Relaxed structures: Pca21 Bi2MoO6(110) on Fd-3m Ge(100)

1 cell of Bi2MoO6(110) on 6 of Ge(100), with [001] along [001]; the film is strained by +3.4% and −0.7% in the plane and +0.1% along its normal. The learned potential PET-MAD placed the film on the substrate, for up to three pairs of terminations. DFT then relaxed up to 6 Å on each side of the interface, with the rest of the substrate held and the rest of the film rigid, and the same atoms of each slab alone.

The interface (32 Bi, 96 Ge, 12 H, 16 Mo and 96 O atoms), relaxed in r2SCAN+rVV10:
252
Lattice="4.0008 4.0008 0 -12.0024 12.0024 0 0 0 57.6" pbc="T T F"
H -1.188 2.007 6.567
H 1.194 2.016 6.562
H -5.189 6.008 6.567
H -2.807 6.017 6.562
H -1.188 6.008 6.567
H 1.194 6.017 6.562
H -9.19 10.009 6.567
H -6.807 10.017 6.562
H -5.189 10.009 6.567
H -2.807 10.017 6.562
H -9.19 14.01 6.567
H -6.807 14.018 6.562
Ge 0.005 2.009 7.507
Ge -3.996 6.01 7.507
Ge 0.005 6.01 7.507
Ge -7.996 10.011 7.507
Ge -3.996 10.011 7.507
Ge -7.996 14.011 7.507
Ge 0.003 0.008 8.884
Ge -3.997 4.009 8.884
Ge 0.003 4.009 8.884
Ge -7.998 8.01 8.884
Ge -3.997 8.01 8.884
Ge -7.998 12.011 8.884
Ge -1.997 4.005 10.293
Ge 2.004 4.006 10.293
Ge -5.998 8.006 10.293
Ge -1.997 8.006 10.293
Ge -9.999 12.007 10.293
Ge -5.998 12.007 10.293
Ge -1.999 2.005 11.714
Ge 2.001 2.005 11.714
Ge -6 6.005 11.714
Ge -1.999 6.005 11.714
Ge -10.001 10.006 11.714
Ge -6 10.006 11.714
Ge 0 2 13.131
Ge -4.001 6.001 13.131
Ge 0 6.001 13.131
Ge -8.002 10.002 13.131
Ge -4.001 10.002 13.131
Ge -8.002 14.003 13.131
Ge 0 0 14.545
Ge -4.001 4.001 14.545
Ge 0 4.001 14.545
Ge -8.002 8.002 14.545
Ge -4.001 8.002 14.545
Ge -8.002 12.002 14.545
Ge -2 4.001 15.96
Ge 2 4.001 15.96
Ge -6.001 8.002 15.96
Ge -2 8.002 15.96
Ge -10.002 12.002 15.96
Ge -6.001 12.002 15.96
Ge -2 2 17.374
Ge 2 2 17.374
Ge -6.001 6.001 17.374
Ge -2 6.001 17.374
Ge -10.002 10.002 17.374
Ge -6.001 10.002 17.374
Ge 0 2 18.789
Ge -4.001 6.001 18.789
Ge 0 6.001 18.789
Ge -8.002 10.002 18.789
Ge -4.001 10.002 18.789
Ge -8.002 14.003 18.789
Ge 0 0 20.203
Ge -4.001 4.001 20.203
Ge 0 4.001 20.203
Ge -8.002 8.002 20.203
Ge -4.001 8.002 20.203
Ge -8.002 12.002 20.203
Ge -2 4.001 21.618
Ge 2 4.001 21.618
Ge -6.001 8.002 21.618
Ge -2 8.002 21.618
Ge -10.002 12.002 21.618
Ge -6.001 12.002 21.618
Ge -2 2 23.032
Ge 2 2 23.032
Ge -6.001 6.001 23.032
Ge -2 6.001 23.032
Ge -10.002 10.002 23.032
Ge -6.001 10.002 23.032
Ge 0.002 2.005 24.439
Ge -0.001 5.973 24.431
Ge -7.995 9.966 24.393
Ge -3.992 10.057 24.432
Ge -3.995 6.022 24.492
Ge -8.019 13.969 24.483
Ge -8.06 11.881 25.84
Ge -0.003 0.016 25.857
Ge -0.012 3.993 25.879
Ge -0.014 7.945 25.852
Ge -7.987 8.047 25.874
Ge -3.958 8.105 25.864
Ge -6.053 11.964 27.22
Ge -2.025 3.932 27.274
Ge 2.001 3.923 27.276
Ge -5.952 8.081 27.284
Ge -10.037 11.903 27.331
Ge -1.96 8.068 27.353
Ge -2.665 5.979 28.513
Ge -5.231 6.064 28.62
Ge -9.521 13.902 28.623
Ge -6.866 13.867 28.61
Ge -1.748 1.927 28.703
Ge -5.347 10.13 28.697
O 0.795 6.169 29.867
O -6.717 10.806 30.014
O -1.914 5.758 30.217
O -6.188 13.529 30.341
Bi 0.448 2.277 30.527
Bi -6.165 7.697 30.68
Mo -0.402 6.013 31.234
Mo -6.119 11.923 31.297
O 0.166 0.41 31.519
O -4.567 11.076 31.498
O -4.204 7.854 31.59
O -9.397 13.881 31.681
O -2.114 9.994 31.93
O -0.279 4.554 32.151
O -0.951 7.32 32.281
Bi -9.904 11.894 32.38
O -2.408 2.575 32.469
Bi -4.018 5.739 32.552
O -7.281 11.726 32.594
O -9.096 9.22 32.872
O -6.302 9.05 32.998
Bi -3.769 9.297 33.136
Bi 2.554 3.345 33.203
O 0.029 2.36 33.865
Mo -1.603 3.103 33.945
Mo -7.741 9.22 34.014
O -7.403 15.243 34.037
O -2.139 4.83 34.143
O -3.394 7.274 34.092
O -9.435 13.221 34.209
O -1.308 9.244 34.279
Bi -1.395 7.032 34.967
O -8.186 10.636 35.042
O -3.928 11.739 34.952
O 1.535 6.249 35.229
Bi -7.4 12.945 35.157
O -5.777 9.654 35.655
Bi -11.156 12.652 35.742
O 2.596 3.86 35.777
O -0.194 4.062 35.877
Bi -5.055 6.612 35.983
O -3.174 9.718 36.49
O -2.727 6.67 36.682
O -6.799 14.627 36.688
Mo 1.201 4.559 36.792
O -0.697 8.637 36.791
Mo -4.795 10.558 36.784
O -8.767 12.598 36.804
O -5.744 12.134 36.926
Bi -8.796 10.36 37.516
O 0.485 6.042 37.639
Bi -2.7 4.329 37.742
O -0.934 1.492 37.755
O -7.328 7.926 37.927
O 1.159 3.414 38.141
Bi -2.43 8.053 38.339
O -5.245 9.843 38.346
O -4.704 7.254 38.459
Bi -8.405 13.95 38.563
O -10.625 13.036 39.17
Mo -0.207 1.964 39.305
O -2.13 6.061 39.279
Mo -6.195 7.963 39.291
O -6.158 13.999 39.266
O -0.093 8.031 39.4
O -8.126 11.959 39.394
O -1.055 3.589 39.571
Bi -0.135 5.772 40.121
O -2.715 10.572 40.237
O -6.937 9.338 40.276
Bi -6.118 11.67 40.351
O 2.863 5.011 40.459
O -4.562 8.413 40.843
Bi -9.859 11.396 40.917
O 1.023 2.843 41.038
O -8.188 14.614 40.988
Bi -3.758 5.386 41.138
O -1.942 8.485 41.681
O -1.495 5.438 41.873
O -5.566 13.394 41.879
Mo 2.434 3.326 41.982
O 0.535 7.405 41.982
Mo -3.563 9.325 41.975
O -7.534 11.365 41.994
O -4.512 10.902 42.116
Bi -7.564 9.127 42.707
O 1.718 4.809 42.83
Bi -1.467 3.097 42.933
O -11.704 12.262 42.946
O -6.096 6.693 43.117
O -9.611 14.184 43.331
Bi -1.198 6.82 43.529
O -4.013 8.611 43.536
O -3.472 6.021 43.65
Bi -7.173 12.718 43.753
O -9.393 11.804 44.361
O -0.897 4.829 44.469
Mo -4.963 6.73 44.482
Mo -10.977 12.734 44.495
O -4.926 12.767 44.456
O 1.139 6.799 44.591
O -6.893 10.727 44.584
O 0.178 2.356 44.761
Bi 1.098 4.54 45.311
O -1.483 9.34 45.428
O -5.705 8.106 45.467
Bi -4.95 10.455 45.54
O -7.839 15.809 45.718
O -3.266 7.128 46.018
O -6.926 13.348 46.029
Bi -8.664 10.143 46.145
O -9.69 13.707 46.203
Bi -2.468 4.16 46.341
O -0.719 7.367 47.048
O -0.259 4.215 47.066
Mo -2.359 8.161 47.109
O -3.321 9.703 47.09
O 1.771 6.185 47.214
Mo -8.231 13.943 47.162
O -6.309 10.152 47.262
O -4.465 12.188 47.255
Bi -6.368 7.762 47.979
O -10.316 10.727 48.027
Bi -0.23 1.907 48.237
O -8.267 12.588 48.238
O 3.136 3.316 48.327
O -5.14 5.616 48.438
O -3.033 7.627 48.726
Bi 0.201 5.566 48.813
O -2.346 4.836 48.913
Bi -5.766 11.228 49.036
O -3.637 10.908 49.549
O 0.419 3.515 49.608
Mo -3.898 5.269 49.704
O 2.322 5.422 49.745
Mo -9.869 11.323 49.683
O -5.543 9.099 49.764
O -10.341 13.086 49.913
O -8.295 10.759 50.156
Bi 2.421 3.292 50.341
Bi -3.571 8.873 50.419
O -0.496 7.834 50.459
O -7.011 14.486 50.683
O -3.935 6.535 50.946

The strained slab of Pca21 Bi2MoO6(110) alone (32 Bi, 16 Mo and 96 O atoms), relaxed in r2SCAN+rVV10:
144
Lattice="4.0008 4.0008 0 -12.0024 12.0024 0 0 0 34.56" pbc="T T F"
O 1.11 5.541 6.971
O -6.971 10.449 7.231
O -1.599 4.969 7.448
Bi -0.588 1.901 7.483
Bi -6.179 7.894 7.561
O -6.745 13.187 7.762
O -4.39 11.192 7.985
O 3.642 3.94 8.149
Mo -0.173 5.589 8.204
O -4.059 7.805 8.173
Mo -6.154 11.619 8.224
O -1.961 9.895 8.291
O 1.435 1.85 8.378
Bi -10.231 11.719 8.877
O -0.622 7.144 8.964
Bi -3.907 5.683 9.11
O -1.812 2.464 9.204
O 0.181 4.368 9.488
O -6.172 8.616 9.58
O -8.907 9.22 9.689
Bi -3.542 9.242 9.683
Bi 2.297 3.114 9.935
O -6.747 11.166 9.881
O -7.297 15.17 10.642
O -3.281 7.253 10.69
Mo -7.534 9.248 10.741
O -9.268 13.014 10.662
Mo -1.291 3.142 10.819
O -1.287 9.233 10.827
O 0.263 2.206 10.878
O -2.096 4.783 10.853
Bi -1.322 6.977 11.587
O -7.771 7.79 11.709
Bi -7.299 12.798 11.758
O 1.672 6.241 11.907
O -8.107 10.556 11.884
O -5.651 9.614 12.222
O 2.645 3.796 12.446
Bi -10.969 12.507 12.37
O -0.175 4.091 12.493
Bi -4.994 6.546 12.606
O -3.098 9.655 13.131
O -2.652 6.608 13.323
O -6.723 14.565 13.328
Mo 1.277 4.497 13.432
O -0.621 8.575 13.432
Mo -4.719 10.495 13.425
O -8.691 12.535 13.444
O -5.669 12.072 13.566
Bi -8.72 10.297 14.156
O 0.561 5.98 14.28
O -0.858 1.43 14.396
Bi -2.624 4.267 14.383
O -7.252 7.864 14.567
O 1.235 3.352 14.781
Bi -2.354 7.991 14.979
O -5.169 9.781 14.986
O -4.628 7.191 15.1
Bi -8.33 13.888 15.203
O -10.549 12.974 15.811
Mo -0.131 1.902 15.945
O -2.054 5.999 15.919
Mo -6.119 7.9 15.932
O -6.082 13.937 15.906
O -0.017 7.969 16.041
O -8.05 11.897 16.034
O -0.979 3.527 16.211
Bi -0.059 5.71 16.761
O -6.862 9.276 16.917
O -2.639 10.51 16.878
Bi -6.043 11.608 16.991
O 2.939 4.949 17.1
O -4.486 8.351 17.484
Bi -9.783 11.334 17.557
O -8.113 14.552 17.629
O 1.098 2.781 17.678
Bi -3.682 5.324 17.779
O -1.866 8.423 18.321
O -1.419 5.376 18.513
O -5.491 13.332 18.519
Mo 2.509 3.264 18.622
O 0.611 7.343 18.622
Mo -3.487 9.263 18.615
O -7.459 11.303 18.635
O -4.436 10.84 18.756
Bi -7.488 9.065 19.347
O 1.793 4.747 19.47
Bi -1.392 3.035 19.573
O -11.628 12.2 19.586
O -6.02 6.631 19.758
O -9.535 14.122 19.972
Bi -1.122 6.758 20.17
O -3.937 8.549 20.177
O -3.396 5.959 20.29
Bi -7.097 12.656 20.394
O -9.317 11.742 21.001
O -0.822 4.767 21.11
Mo -4.887 6.668 21.122
Mo -10.901 12.672 21.136
O -4.85 12.705 21.097
O 1.215 6.737 21.231
O -6.818 10.665 21.225
O 0.253 2.294 21.402
Bi 1.173 4.478 21.952
O -5.629 8.044 22.107
O -1.407 9.278 22.068
Bi -4.874 10.393 22.181
O -7.764 15.747 22.358
O -3.191 7.066 22.659
O -6.85 13.286 22.669
Bi -8.589 10.08 22.785
O -9.614 13.645 22.843
Bi -2.392 4.098 22.981
O -0.183 4.153 23.706
O -0.643 7.305 23.689
Mo -2.283 8.098 23.75
O -3.245 9.64 23.73
Mo -8.155 13.881 23.802
O 1.847 6.123 23.854
O -6.234 10.09 23.902
O -4.389 12.126 23.895
Bi -6.292 7.7 24.619
O -10.24 10.665 24.667
Bi -0.154 1.845 24.877
O -8.191 12.526 24.878
O 3.212 3.254 24.967
O -5.065 5.554 25.079
O -2.958 7.565 25.366
Bi 0.276 5.504 25.453
O -2.271 4.774 25.554
Bi -5.69 11.166 25.676
O 0.495 3.453 26.249
O -3.561 10.846 26.19
Mo -3.822 5.207 26.344
Mo -9.793 11.261 26.323
O 2.397 5.36 26.385
O -5.467 9.037 26.405
O -10.265 13.024 26.553
O -8.219 10.697 26.797
Bi 2.497 3.23 26.982
O -0.421 7.772 27.099
Bi -3.496 8.811 27.059
O -6.935 14.424 27.324
O -3.86 6.473 27.586

The interface (32 Bi, 96 Ge, 12 H, 16 Mo and 96 O atoms), relaxed in r2SCAN+rVV10:
252
Lattice="4.0008 4.0008 0 -12.0024 12.0024 0 0 0 60.48" pbc="T T F"
H -1.188 2.007 7.733
H 1.194 2.016 7.728
H -5.189 6.008 7.733
H -2.807 6.017 7.728
H -1.188 6.008 7.733
H 1.194 6.017 7.728
H -9.19 10.009 7.733
H -6.807 10.017 7.728
H -5.189 10.009 7.733
H -2.807 10.017 7.728
H -9.19 14.01 7.733
H -6.807 14.018 7.728
Ge 0.005 2.009 8.672
Ge -3.996 6.01 8.672
Ge 0.005 6.01 8.672
Ge -7.996 10.011 8.672
Ge -3.996 10.011 8.672
Ge -7.996 14.011 8.672
Ge 0.003 0.008 10.05
Ge -3.997 4.009 10.05
Ge 0.003 4.009 10.05
Ge -7.998 8.01 10.05
Ge -3.997 8.01 10.05
Ge -7.998 12.011 10.05
Ge -1.997 4.005 11.459
Ge 2.004 4.006 11.459
Ge -5.998 8.006 11.459
Ge -1.997 8.006 11.459
Ge -9.999 12.007 11.459
Ge -5.998 12.007 11.459
Ge -1.999 2.005 12.88
Ge 2.001 2.005 12.88
Ge -6 6.005 12.88
Ge -1.999 6.005 12.88
Ge -10.001 10.006 12.88
Ge -6 10.006 12.88
Ge 0 2 14.296
Ge -4.001 6.001 14.296
Ge 0 6.001 14.296
Ge -8.002 10.002 14.296
Ge -4.001 10.002 14.296
Ge -8.002 14.003 14.296
Ge 0 0 15.711
Ge -4.001 4.001 15.711
Ge 0 4.001 15.711
Ge -8.002 8.002 15.711
Ge -4.001 8.002 15.711
Ge -8.002 12.002 15.711
Ge -2 4.001 17.125
Ge 2 4.001 17.125
Ge -6.001 8.002 17.125
Ge -2 8.002 17.125
Ge -10.002 12.002 17.125
Ge -6.001 12.002 17.125
Ge -2 2 18.54
Ge 2 2 18.54
Ge -6.001 6.001 18.54
Ge -2 6.001 18.54
Ge -10.002 10.002 18.54
Ge -6.001 10.002 18.54
Ge 0 2 19.954
Ge -4.001 6.001 19.954
Ge 0 6.001 19.954
Ge -8.002 10.002 19.954
Ge -4.001 10.002 19.954
Ge -8.002 14.003 19.954
Ge 0 0 21.369
Ge -4.001 4.001 21.369
Ge 0 4.001 21.369
Ge -8.002 8.002 21.369
Ge -4.001 8.002 21.369
Ge -8.002 12.002 21.369
Ge -2 4.001 22.783
Ge 2 4.001 22.783
Ge -6.001 8.002 22.783
Ge -2 8.002 22.783
Ge -10.002 12.002 22.783
Ge -6.001 12.002 22.783
Ge -2 2 24.198
Ge 2 2 24.198
Ge -6.001 6.001 24.198
Ge -2 6.001 24.198
Ge -10.002 10.002 24.198
Ge -6.001 10.002 24.198
Ge -4.002 5.981 25.541
Ge -0.01 1.983 25.559
Ge -7.993 10.05 25.577
Ge -0.008 5.935 25.65
Ge -3.997 10.061 25.651
Ge -7.995 14.02 25.701
Ge -4.029 7.952 26.933
Ge -3.982 4.015 26.959
Ge -0.01 0.104 27.076
Ge -0.022 3.874 27.066
Ge -7.992 8.136 27.061
Ge -8.006 11.949 27.098
Ge -2.017 7.964 28.277
Ge -2.084 3.866 28.495
Ge 1.97 3.903 28.502
Ge -5.929 8.081 28.462
Ge -5.955 12.008 28.536
Ge -10.003 12.155 28.557
Ge -1.414 5.976 29.573
Ge -2.552 9.965 29.561
Ge -6.897 14.094 29.647
Ge 1.22 5.868 29.848
Ge -5.139 9.999 29.824
Ge -9.436 14.076 30.119
O -5.407 5.652 31.047
O -2.445 6.16 31.209
O -6.341 14.225 31.458
Mo -3.926 5.547 32.083
Bi -5.542 11.112 32.321
Bi 0.505 5.323 32.527
O -3.681 3.901 32.57
O -7.849 10.224 32.709
Mo -9.509 10.865 32.923
O -9.78 12.579 32.908
O 0.667 3.187 32.996
O -3.43 11.079 32.966
O 2.56 5.15 33.063
O -5.328 9.178 33.159
O -4.268 6.484 33.509
Bi 2.705 2.96 33.64
Bi -3.292 9.005 33.949
O -6.381 14.135 34.285
Bi -6.962 8.51 34.513
O -1.844 5.577 34.617
Bi -0.736 2.464 34.693
O -5.35 11.711 34.739
O -8.112 11.841 34.883
O 0.793 5.847 35.001
O 1.509 2.502 35.452
O 3.528 4.447 35.502
O -2.624 10.529 35.496
O -1.435 8.115 35.573
Mo -0.779 6.427 35.681
O -4.591 8.477 35.658
Mo -6.701 12.389 35.74
Bi -4.667 6.217 36.404
Bi -10.564 12.039 36.591
O -7.39 13.893 36.629
O -8.771 9.372 36.654
O -3.163 3.768 36.846
O -6.641 11.262 37.115
Bi 1.733 3.784 37.191
O -0.499 3.116 37.327
O -1.092 5.719 37.28
Bi -4.324 9.788 37.456
O -6.445 8.881 38.052
O -1.978 9.844 38.148
Mo -2.015 3.807 38.173
Mo -8.03 9.811 38.187
O -9.952 13.908 38.161
O -3.946 7.804 38.276
O -7.916 15.878 38.282
O -8.877 11.436 38.453
Bi -7.958 13.619 39.003
O 1.465 6.417 39.119
O -2.758 5.183 39.158
Bi -1.939 7.515 39.233
O -4.96 12.858 39.341
O -0.382 4.258 39.725
Bi -5.679 7.24 39.799
O -4.009 10.459 39.87
O -6.8 10.69 39.92
Bi 0.422 1.23 40.02
O 2.238 4.33 40.563
O -1.387 9.239 40.76
O -9.318 13.285 40.755
Mo 0.617 5.17 40.857
O -3.355 7.21 40.876
Mo -5.389 11.174 40.864
O -7.287 15.252 40.864
O -0.332 6.747 40.998
Bi -3.384 4.972 41.588
O -6.105 12.656 41.712
O -7.524 8.107 41.828
Bi -9.29 10.944 41.815
O -1.916 2.538 41.999
O -5.432 10.029 42.213
O 0.167 4.456 42.418
Bi -9.021 14.667 42.411
O 0.708 1.866 42.531
Bi -2.993 8.563 42.635
O -5.213 7.648 43.243
O -0.746 8.612 43.338
Mo -0.783 2.575 43.364
Mo -6.798 8.578 43.377
O -8.72 12.676 43.351
O -2.714 6.572 43.466
O -6.683 14.646 43.472
O -7.645 10.203 43.643
Bi -6.725 12.387 44.193
O -1.525 3.951 44.349
O 2.697 5.185 44.309
Bi -0.706 6.283 44.423
O -3.727 11.625 44.531
O 0.85 3.025 44.916
Bi -4.447 6.008 44.989
O -2.776 9.226 45.061
O -5.568 9.457 45.11
Bi -10.348 12 45.211
O -8.532 15.1 45.753
O -8.086 12.053 45.945
Mo 1.849 3.938 46.047
O -0.154 8.007 45.951
O -2.122 5.978 46.067
Mo -4.157 9.941 46.054
O -6.055 14.02 46.054
O 0.9 5.514 46.188
Bi -2.152 3.74 46.779
O -6.204 6.84 46.91
O -4.873 11.424 46.902
Bi -8.058 9.712 47.005
O -0.711 1.282 47.419
O -4.163 8.792 47.391
O -10.054 12.597 47.491
O 1.376 3.202 47.586
Bi -7.812 13.433 47.607
Bi -1.752 7.351 47.855
Mo -5.628 7.341 48.505
Mo 0.626 1.219 48.583
O 0.485 7.443 48.571
O -1.492 5.367 48.704
O -3.981 6.569 48.682
O -6.454 8.964 48.669
O -7.558 11.432 48.657
O -5.465 13.405 48.709
Bi -5.424 11.114 49.436
O -2.647 10.358 49.524
O -11.688 11.764 49.461
Bi 0.567 5.094 49.727
O -9.451 13.603 49.694
O 0.039 2.507 49.867
Bi -3.008 4.772 50.271
O -1.731 7.939 50.379
Bi -8.859 10.642 50.402
O -4.775 8.56 50.615
O 1.213 6.722 51.075
O -8.408 8.544 51.065
O -6.75 10.607 51.141
O -0.898 4.598 51.219
Mo -9.073 14.533 51.213
O 2.392 4.3 51.269
Mo -3.04 8.637 51.368
O -7.449 14.206 51.704
Bi -0.806 2.478 51.825
Bi -6.545 8.608 52.006
O -2.707 10.201 52.148
O -10.133 13.786 52.36
O -3.238 7.543 52.655

The strained slab of Pca21 Bi2MoO6(110) alone (32 Bi, 16 Mo and 96 O atoms), relaxed in r2SCAN+rVV10:
144
Lattice="4.0008 4.0008 0 -12.0024 12.0024 0 0 0 34.56" pbc="T T F"
O -2.241 5.083 6.831
O -6.256 13.811 6.962
O -0.972 8.501 7.163
Bi -5.526 11.123 7.45
Bi 0.242 5.258 7.566
O -9.881 12.513 7.638
Mo -3.521 4.882 8.007
O -7.723 10.386 7.974
O 0.463 3.239 8.118
Mo -9.489 10.881 8.085
O -3.414 11.057 8.055
O -5.3 9.145 8.192
O 2.309 5.093 8.276
Bi 2.577 2.97 8.829
O -3.192 3.331 8.953
O -3.884 6.326 9.013
Bi -3.233 8.925 8.995
O -1.15 5.471 9.289
O -5.502 11.962 9.417
Bi -6.907 8.491 9.568
O -10.342 10.466 9.637
Bi -0.938 2.426 9.833
O -8.24 12.251 9.837
O -1.353 8.049 10.516
O 1.466 2.458 10.587
O 3.492 4.343 10.604
O -2.627 10.476 10.577
Mo -0.521 6.439 10.714
O -4.588 8.446 10.732
Mo -6.772 12.548 10.707
O 1.05 5.521 10.79
Bi -4.641 6.221 11.441
O -8.786 9.261 11.729
Bi -10.55 12.091 11.655
O -7.388 13.875 11.806
O -3.263 3.748 11.935
O -6.713 11.21 11.87
O -1.385 5.758 12.078
Bi 1.814 3.818 12.3
O -0.553 3.165 12.41
Bi -4.287 9.757 12.522
O -6.476 8.84 13.126
Mo -2.046 3.766 13.246
O -2.009 9.803 13.221
O -9.983 13.867 13.234
O -3.976 7.763 13.349
Mo -8.06 9.77 13.26
O -7.946 15.838 13.355
O -8.908 11.395 13.526
Bi -7.988 13.578 14.076
O -2.788 5.142 14.231
O 1.434 6.376 14.192
Bi -1.969 7.474 14.306
O -4.99 12.817 14.414
O -0.413 4.217 14.798
Bi -5.71 7.199 14.872
O -4.039 10.418 14.943
O -6.831 10.649 14.993
Bi 0.391 1.189 15.093
O 2.207 4.289 15.636
O -1.417 9.198 15.833
O -9.348 13.244 15.828
Mo 0.587 5.129 15.93
O -3.385 7.169 15.949
Mo -5.42 11.133 15.937
O -7.318 15.211 15.937
O -0.363 6.706 16.071
Bi -3.414 4.931 16.662
O -6.136 12.615 16.785
O -7.555 8.066 16.901
Bi -9.321 10.903 16.888
O -1.946 2.497 17.072
O -5.462 9.988 17.287
O 0.137 4.415 17.491
Bi -9.051 14.627 17.484
O 0.677 1.825 17.605
Bi -3.024 8.522 17.708
O -5.244 7.607 18.316
Mo -0.813 2.534 18.437
O -0.776 8.571 18.411
O -8.751 12.635 18.424
O -2.744 6.531 18.539
Mo -6.828 8.537 18.45
O -6.714 14.605 18.546
O -7.676 10.162 18.716
Bi -6.756 12.346 19.266
O -1.556 3.91 19.422
O 2.667 5.144 19.383
Bi -0.737 6.242 19.496
O -3.758 11.585 19.605
O 0.82 2.984 19.989
Bi -4.478 5.967 20.062
O -2.807 9.185 20.134
O -5.598 9.416 20.183
Bi -10.379 11.96 20.284
O -8.563 15.059 20.826
O -0.185 7.966 21.024
O -8.116 12.012 21.018
Mo 1.819 3.897 21.12
O -2.153 5.937 21.14
Mo -4.187 9.9 21.128
O -6.086 13.979 21.127
O 0.87 5.473 21.261
Bi -2.182 3.699 21.852
O -6.235 6.8 21.983
O -4.903 11.383 21.975
Bi -8.088 9.671 22.078
O -0.742 1.242 22.492
O -4.193 8.751 22.464
O -10.084 12.557 22.564
O 1.345 3.161 22.659
Bi -7.842 13.392 22.68
Bi -1.783 7.311 22.928
Mo -5.658 7.3 23.578
O 0.454 7.402 23.644
Mo 0.596 1.178 23.656
O -6.485 8.923 23.742
O -7.588 11.391 23.73
O -1.522 5.326 23.777
O -4.011 6.528 23.755
O -5.495 13.364 23.782
Bi -5.455 11.073 24.509
O -11.719 11.723 24.534
O -2.677 10.317 24.597
Bi 0.536 5.053 24.8
O -9.481 13.562 24.767
O 0.009 2.467 24.94
Bi -3.038 4.732 25.344
O -1.762 7.898 25.452
Bi -8.889 10.601 25.475
O -4.806 8.519 25.688
O 1.183 6.681 26.148
O -8.438 8.503 26.138
O -6.781 10.566 26.214
O 2.362 4.259 26.342
O -0.928 4.558 26.292
Mo -9.103 14.492 26.286
Mo -3.071 8.596 26.441
O -7.479 14.165 26.777
Bi -0.837 2.437 26.898
Bi -6.575 8.567 27.079
O -2.738 10.16 27.221
O -10.163 13.745 27.433
O -3.269 7.502 27.728
